Relaxed structures: Al0.125Ga0.875As/In0.1875Ga0.8125As on GaAs(110)

Each layer is strained to the substrate's lattice, and an alloy is one quasirandom cell.

A superlattice of the two layers (Al4As64Ga54In6), relaxed in r2SCAN:
128
Lattice="7.9917 0 0 0 11.302 0 0 0 32.3502" pbc="T T T"
Al 0 0.015 0.972
Ga 3.996 0.012 0.952
As 1.999 4.252 0.955
As 5.992 4.251 0.956
Ga 0 5.662 0.971
Ga 3.996 5.663 0.978
As 1.995 9.903 0.953
As 5.996 9.903 0.952
As 0 1.428 2.963
As 3.995 1.424 2.955
Ga 1.999 2.842 2.955
Ga 5.993 2.84 2.957
As -0.001 7.081 2.962
As 3.996 7.08 2.967
Ga 2 8.493 2.956
Ga 5.992 8.493 2.955
Ga 3.997 0.015 4.959
Ga 7.99 0.017 4.959
As 2 4.253 4.959
As 5.992 4.253 4.958
Ga 0 5.668 4.959
Ga 3.996 5.668 4.959
As 1.997 9.905 4.958
As 5.994 9.903 4.957
As 0.002 1.428 6.955
As 3.993 1.425 6.962
Al 1.997 2.84 6.958
Ga 5.992 2.838 6.959
As 0 7.08 6.957
As 3.995 7.08 6.953
Ga 2 8.493 6.96
Ga 5.992 8.493 6.96
Al 7.99 0.015 8.945
Ga 3.995 5.666 8.946
Ga 3.997 0.012 8.966
As 1.999 4.251 8.96
As 5.992 4.252 8.961
Ga 0 5.664 8.952
As 1.995 9.903 8.964
As 5.996 9.902 8.965
As 0 1.436 10.93
As 3.996 7.075 10.937
As 3.995 1.434 10.968
Ga 1.998 2.85 10.972
Ga 5.994 2.847 10.971
As 7.991 7.066 10.951
Ga 1.998 8.482 10.963
Ga 5.993 8.481 10.963
Ga 7.99 0.011 12.91
Ga 3.996 5.66 12.921
Ga 3.997 0.007 12.958
As 2.007 4.247 12.988
As 5.985 4.247 12.985
Ga 0 5.659 12.951
As 1.997 9.912 12.952
As 5.994 9.91 12.952
As 0.003 1.444 14.865
As 0.001 7.133 14.9
As 3.996 7.105 14.872
As 3.993 1.355 15
Al 2.017 2.792 14.967
Ga 5.975 2.786 14.963
Ga 2.013 8.508 14.955
Ga 5.98 8.507 14.956
In 0 0.007 17.03
As 5.996 4.042 17.05
In 0.002 5.655 17.037
In 3.995 5.654 17.029
As 1.998 4.036 17.053
As 2.084 9.784 17.05
As 5.91 9.783 17.051
Ga 3.998 11.279 17.053
As 3.996 1.363 19.107
Ga 2.017 2.796 19.15
Ga 5.976 2.795 19.143
Ga 2.011 8.497 19.14
Ga 5.981 8.496 19.14
As 0.001 1.444 19.193
As 0.001 7.118 19.182
As 3.996 7.096 19.189
Ga 0 0.001 21.136
As 2.012 4.241 21.139
As 5.981 4.24 21.136
Ga 0 5.651 21.137
Ga 3.996 5.651 21.137
As 1.998 9.915 21.134
As 5.994 9.915 21.134
Ga 3.996 11.301 21.136
As 0 1.443 23.078
Ga 2.016 2.794 23.129
Ga 5.976 2.794 23.127
As 0 7.119 23.089
As 3.996 7.097 23.082
Ga 2.011 8.497 23.127
Ga 5.981 8.497 23.128
As 3.996 1.362 23.163
In 0 0.004 25.238
As 1.997 4.04 25.222
As 5.995 4.04 25.221
In 0 5.655 25.234
In 3.996 5.654 25.242
As 2.083 9.782 25.219
As 5.908 9.782 25.219
Ga 3.996 11.277 25.213
As 3.996 1.352 27.269
Ga 2.017 2.788 27.309
Ga 5.974 2.788 27.308
Ga 2.012 8.506 27.316
Ga 5.979 8.506 27.316
As 0 1.438 27.402
As 0 7.132 27.37
As 3.996 7.103 27.399
Ga 3.996 0.005 29.308
As 2.006 4.246 29.285
As 5.986 4.246 29.286
Ga 0 5.656 29.317
As 1.997 9.91 29.318
As 5.994 9.91 29.317
Ga 0 0.01 29.36
Ga 3.996 5.658 29.35
As 0 1.435 31.339
As 3.996 1.432 31.3
Ga 1.998 2.845 31.298
Ga 5.993 2.845 31.299
As 0 7.063 31.319
As 3.996 7.072 31.336
Ga 1.997 8.479 31.307
Ga 5.994 8.479 31.307
